Relaxed crystal structures

Sc2HfTaN4 (P4/mmm), relaxed in r2SCAN:
{"group": "P4/mmm", "cell": {"a": 4.466, "c": 4.445}, "sites": [["Hf", "1a", 0, 0, 0], ["Ta", "1c", 0.5, 0.5, 0], ["Sc", "2e", 0, 0.5, 0.5], ["N", "2f", 0, 0.5, 0], ["N", "1b", 0, 0, 0.5], ["N", "1d", 0.5, 0.5, 0.5]]}

Sc4Hf3TaN8 (R-3m), relaxed in r2SCAN:
{"group": "R-3m", "cell": {"a": 6.336, "c": 15.592}, "sites": [["Ta", "3a", 0, 0, 0], ["Hf", "9e", 0.5, 0, 0], ["Sc", "3b", 0, 0, 0.5], ["Sc", "9d", 0.5, 0, 0.5], ["N", "6c", 0, 0, 0.2515], ["N", "18h", 0.1652, 0.8348, 0.0815]]}

Sc2Hf6N7 (Fm-3m), relaxed in LDA:
{"group": "Fm-3m", "cell": {"a": 8.902}, "sites": [["Hf", "24e", 0.2545, 0, 0], ["Sc", "8c", 0.25, 0.25, 0.25], ["N", "4b", 0.5, 0.5, 0.5], ["N", "24d", 0, 0.25, 0.25]]}

Sc2Hf5NbN8 (P4/mmm), relaxed in r2SCAN:
{"group": "P4/mmm", "cell": {"a": 6.367, "c": 4.497}, "sites": [["Nb", "1a", 0, 0, 0], ["Hf", "1c", 0.5, 0.5, 0], ["Sc", "2f", 0, 0.5, 0], ["Hf", "4k", 0.2454, 0.2454, 0.5], ["N", "4j", 0.2536, 0.2536, 0], ["N", "1b", 0, 0, 0.5], ["N", "1d", 0.5, 0.5, 0.5], ["N", "2e", 0, 0.5, 0.5]]}

Sc3Hf4NbN8 (P4/mmm), relaxed in r2SCAN:
{"group": "P4/mmm", "cell": {"a": 6.363, "c": 4.482}, "sites": [["Nb", "1a", 0, 0, 0], ["Sc", "1c", 0.5, 0.5, 0], ["Sc", "2f", 0, 0.5, 0], ["Hf", "4k", 0.2466, 0.2466, 0.5], ["N", "4j", 0.2517, 0.2517, 0], ["N", "1b", 0, 0, 0.5], ["N", "1d", 0.5, 0.5, 0.5], ["N", "2e", 0, 0.5, 0.5]]}

Sc3Hf4NbN8 (P4/mmm), relaxed in LDA:
{"group": "P4/mmm", "cell": {"a": 6.273, "c": 4.422}, "sites": [["Nb", "1a", 0, 0, 0], ["Sc", "1c", 0.5, 0.5, 0], ["Sc", "2f", 0, 0.5, 0], ["Hf", "4k", 0.2479, 0.2479, 0.5], ["N", "4j", 0.2507, 0.2507, 0], ["N", "1b", 0, 0, 0.5], ["N", "1d", 0.5, 0.5, 0.5], ["N", "2e", 0, 0.5, 0.5]]}

Sc2Hf4ZrNbN8 (P4/mmm), relaxed in r2SCAN:
{"group": "P4/mmm", "cell": {"a": 6.374, "c": 4.507}, "sites": [["Nb", "1a", 0, 0, 0], ["Zr", "1c", 0.5, 0.5, 0], ["Sc", "2f", 0, 0.5, 0], ["Hf", "4k", 0.2465, 0.2465, 0.5], ["N", "4j", 0.25, 0.25, 0], ["N", "1b", 0, 0, 0.5], ["N", "1d", 0.5, 0.5, 0.5], ["N", "2e", 0, 0.5, 0.5]]}

Sc2Hf2Zr3NbN8 (Cmmm), relaxed in LDA:
{"group": "Cmmm", "cell": {"a": 8.924, "b": 8.92, "c": 4.46}, "sites": [["Nb", "2a", 0, 0, 0], ["Zr", "2b", 0.5, 0, 0], ["Sc", "4e", 0.25, 0.25, 0], ["Hf", "4h", 0.2474, 0, 0.5], ["Zr", "4j", 0, 0.2477, 0.5], ["N", "4g", 0.2486, 0, 0], ["N", "4i", 0, 0.2485, 0], ["N", "2d", 0, 0, 0.5], ["N", "2c", 0.5, 0, 0.5], ["N", "4f", 0.25, 0.25, 0.5]]}

Sc4Hf11NbN16 (P4/mmm), relaxed in LDA:
{"group": "P4/mmm", "cell": {"a": 6.289, "c": 8.889}, "sites": [["Nb", "1a", 0, 0, 0], ["Hf", "1c", 0.5, 0.5, 0], ["Sc", "2f", 0, 0.5, 0], ["N", "4j", 0.2516, 0.2516, 0], ["Hf", "8r", 0.2483, 0.2483, 0.2487], ["N", "2g", 0, 0, 0.2519], ["N", "2h", 0.5, 0.5, 0.2502], ["N", "4i", 0, 0.5, 0.2485], ["Hf", "1b", 0, 0, 0.5], ["Hf", "1d", 0.5, 0.5, 0.5], ["Sc", "2e", 0, 0.5, 0.5], ["N", "4k", 0.2501, 0.2501, 0.5]]}

Sc2Hf5NbN8 (I4/mmm), relaxed in r2SCAN:
{"group": "I4/mmm", "cell": {"a": 6.367, "c": 8.994}, "sites": [["Nb", "2a", 0, 0, 0], ["Hf", "2b", 0, 0, 0.5], ["Sc", "4c", 0, 0.5, 0], ["Hf", "8f", 0.25, 0.25, 0.25], ["N", "8h", 0.2537, 0.2537, 0], ["N", "4e", 0, 0, 0.2542], ["N", "4d", 0, 0.5, 0.25]]}

Sc2Hf5TiN8 (P4/mmm), relaxed in LDA:
{"group": "P4/mmm", "cell": {"a": 6.259, "c": 4.418}, "sites": [["Ti", "1a", 0, 0, 0], ["Hf", "1c", 0.5, 0.5, 0], ["Sc", "2f", 0, 0.5, 0], ["Hf", "4k", 0.2463, 0.2463, 0.5], ["N", "4j", 0.248, 0.248, 0], ["N", "1b", 0, 0, 0.5], ["N", "1d", 0.5, 0.5, 0.5], ["N", "2e", 0, 0.5, 0.5]]}

Sc2Hf5NbN8 (P63/mmc), relaxed in r2SCAN:
{"group": "P6_3/mmc", "cell": {"a": 3.148, "c": 42.439}, "sites": [["Hf", "2a", 0, 0, 0], ["N", "4f", "1/3", "2/3", 0.0301], ["Hf", "4f", "1/3", "2/3", 0.5634], ["N", "4f", "1/3", "2/3", 0.0963], ["Hf", "4e", 0, 0, 0.126], ["N", "4f", "1/3", "2/3", 0.6569], ["Sc", "4f", "1/3", "2/3", 0.1884], ["N", "4e", 0, 0, 0.2188], ["Nb", "2d", "1/3", "2/3", 0.75]]}

Sc2Hf5NbN8 (P-3m1), relaxed in r2SCAN:
{"group": "P-3m1", "cell": {"a": 6.302, "c": 10.611}, "sites": [["Sc", "1a", 0, 0, 0], ["Sc", "3e", 0.5, 0, 0], ["Hf", "1b", 0, 0, 0.5], ["Hf", "3f", 0.5, 0, 0.5], ["Nb", "2d", "1/3", "2/3", 0.2503], ["Hf", "6i", 0.8333, 0.1667, 0.2479], ["N", "6i", 0.1664, 0.8336, 0.1226], ["N", "2d", "1/3", "2/3", 0.8782], ["N", "6i", 0.1659, 0.8341, 0.3817], ["N", "2d", "1/3", "2/3", 0.6178]]}
